Relaxed structures from a DFT study of Ti(N(CH3)2)Cl adsorbed on Al-terminated Al3Ti(110)

They can include metastable forms and reference structures, such as a clean host or a free molecule. Learned potentials proposed many of the starting structures, and made any amorphous part.

A slab (Al66C2ClH6NTi19, net moment 0.6 μB), relaxed in rev-vdW-DF2 with the first 48 atoms held:
95
Lattice="10.842 0 0 -2.7105 12.9145 0 0 0 25" pbc="T T F"
Al 1.355 2.152 6
Al 4.066 2.152 6
Al 6.776 2.152 6
Al 9.487 2.152 6
Al -1.355 6.457 6
Al 1.355 6.457 6
Al 4.066 6.457 6
Al 6.776 6.457 6
Al -1.355 10.762 6
Al 1.355 10.762 6
Al 4.066 10.762 6
Al 6.776 10.762 6
Al 0 0 7.355
Ti 2.711 0 7.355
Al 5.421 0 7.355
Ti 8.132 0 7.355
Ti 0 4.305 7.355
Al 2.71 4.305 7.355
Ti 5.421 4.305 7.355
Al 8.132 4.305 7.355
Al 0 8.61 7.355
Ti 2.711 8.61 7.355
Al 5.421 8.61 7.355
Ti 8.131 8.61 7.355
Al 1.355 2.152 8.71
Al 4.066 2.152 8.71
Al 6.776 2.152 8.71
Al 9.487 2.152 8.71
Al -1.355 6.457 8.71
Al 1.355 6.457 8.71
Al 4.066 6.457 8.71
Al 6.776 6.457 8.71
Al -1.355 10.762 8.71
Al 1.355 10.762 8.71
Al 4.066 10.762 8.71
Al 6.776 10.762 8.71
Ti 0 0 10.066
Al 2.711 0 10.066
Ti 5.421 0 10.066
Al 8.132 0 10.066
Al 0 4.305 10.066
Ti 2.71 4.305 10.066
Al 5.421 4.305 10.066
Ti 8.132 4.305 10.066
Ti 0 8.61 10.066
Al 2.711 8.61 10.066
Ti 5.421 8.61 10.066
Al 8.131 8.61 10.066
Al 6.778 2.15 11.409
Al 1.357 2.154 11.409
Al 4.068 2.153 11.417
Al 9.49 2.15 11.408
Al 4.069 6.447 11.417
Al 1.351 6.456 11.402
Al 6.78 6.455 11.374
Al 9.483 6.452 11.4
Al -1.363 10.767 11.388
Al 1.35 10.774 11.387
Al 4.067 10.763 11.423
Al 6.776 10.766 11.4
Ti 2.703 8.61 12.749
Ti 0.009 4.313 12.783
Ti 5.437 4.314 12.786
Ti 8.131 8.61 12.777
Ti -0.004 12.902 12.789
Ti 5.419 12.903 12.789
Al 8.15 4.276 12.947
Al -0.013 8.638 12.921
Al 5.423 8.568 12.935
Al 10.836 0.012 12.955
Al 2.722 4.33 12.991
Al 2.71 12.898 12.992
Al 6.84 6.428 13.995
Al -1.392 10.773 14.031
Al 6.773 10.757 14.049
Al 9.493 2.149 14.069
Al 1.366 2.15 14.062
Al 4.071 2.156 14.072
Al 6.775 2.153 14.064
Al -1.345 6.461 14.052
Al 1.332 6.469 14.055
Al 4.078 10.747 14.1
Al 1.313 10.789 14.102
Al 4.143 6.402 14.203
Ti 2.74 8.534 15.365
N 3.961 7.018 16.105
H 5.544 8.45 16.133
H 2.538 5.488 16.515
Cl 1.269 9.894 16.546
C 5.134 7.637 16.755
H 5.939 6.892 16.906
C 3.39 5.99 16.998
H 4.152 5.224 17.238
H 4.864 8.047 17.744
H 3.041 6.436 17.947

A slab (Al66C2ClH6NTi19), relaxed in rev-vdW-DF2 with the first 48 atoms held:
95
Lattice="10.842 0 0 -2.7105 12.9145 0 0 0 25" pbc="T T F"
Al 1.355 2.152 6
Al 4.066 2.152 6
Al 6.776 2.152 6
Al 9.487 2.152 6
Al -1.355 6.457 6
Al 1.355 6.457 6
Al 4.066 6.457 6
Al 6.776 6.457 6
Al -1.355 10.762 6
Al 1.355 10.762 6
Al 4.066 10.762 6
Al 6.776 10.762 6
Al 0 0 7.355
Ti 2.711 0 7.355
Al 5.421 0 7.355
Ti 8.132 0 7.355
Ti 0 4.305 7.355
Al 2.71 4.305 7.355
Ti 5.421 4.305 7.355
Al 8.132 4.305 7.355
Al 0 8.61 7.355
Ti 2.711 8.61 7.355
Al 5.421 8.61 7.355
Ti 8.131 8.61 7.355
Al 1.355 2.152 8.71
Al 4.066 2.152 8.71
Al 6.776 2.152 8.71
Al 9.487 2.152 8.71
Al -1.355 6.457 8.71
Al 1.355 6.457 8.71
Al 4.066 6.457 8.71
Al 6.776 6.457 8.71
Al -1.355 10.762 8.71
Al 1.355 10.762 8.71
Al 4.066 10.762 8.71
Al 6.776 10.762 8.71
Ti 0 0 10.066
Al 2.711 0 10.066
Ti 5.421 0 10.066
Al 8.132 0 10.066
Al 0 4.305 10.066
Ti 2.71 4.305 10.066
Al 5.421 4.305 10.066
Ti 8.132 4.305 10.066
Ti 0 8.61 10.066
Al 2.711 8.61 10.066
Ti 5.421 8.61 10.066
Al 8.131 8.61 10.066
Al 1.351 2.153 11.396
Al 6.775 2.165 11.4
Al 9.484 2.155 11.405
Al -1.352 6.458 11.414
Al 1.36 6.455 11.415
Al 4.067 6.458 11.404
Al 6.777 6.458 11.407
Al 1.35 10.745 11.432
Al 4.076 10.745 11.404
Al -1.363 10.765 11.377
Al 6.778 10.762 11.392
Al 4.057 2.162 11.454
Ti 8.11 0.01 12.794
Ti 0.004 4.305 12.785
Ti 5.425 4.317 12.765
Ti 2.714 8.604 12.768
Ti 8.13 8.611 12.776
Ti -0.008 12.911 12.777
Al 2.69 12.88 12.759
Al 10.828 0.015 12.95
Al 2.725 4.291 12.991
Al 8.131 4.321 12.963
Al 0.009 8.609 12.998
Al 5.415 8.61 12.969
Al 1.357 2.161 14.04
Al 6.756 2.168 14.047
Al -1.388 10.761 13.992
Al 6.773 10.758 14.034
Al 9.481 2.16 14.053
Al -1.353 6.452 14.073
Al 1.356 6.46 14.069
Al 4.064 6.46 14.056
Al 6.779 6.46 14.065
Al 4.058 10.782 14.057
Al 4.103 2.075 14.166
Al 1.327 10.769 14.232
Ti 2.821 12.84 15.44
N 1.504 11.335 16.123
H -0.105 12.733 16.174
H 2.93 9.807 16.529
C 0.365 11.976 16.816
C 2.108 10.336 17.031
H -0.402 11.22 17.074
Cl 6.639 0.622 17.259
H 1.347 9.591 17.327
H 0.698 12.457 17.753
H 2.503 10.817 17.942
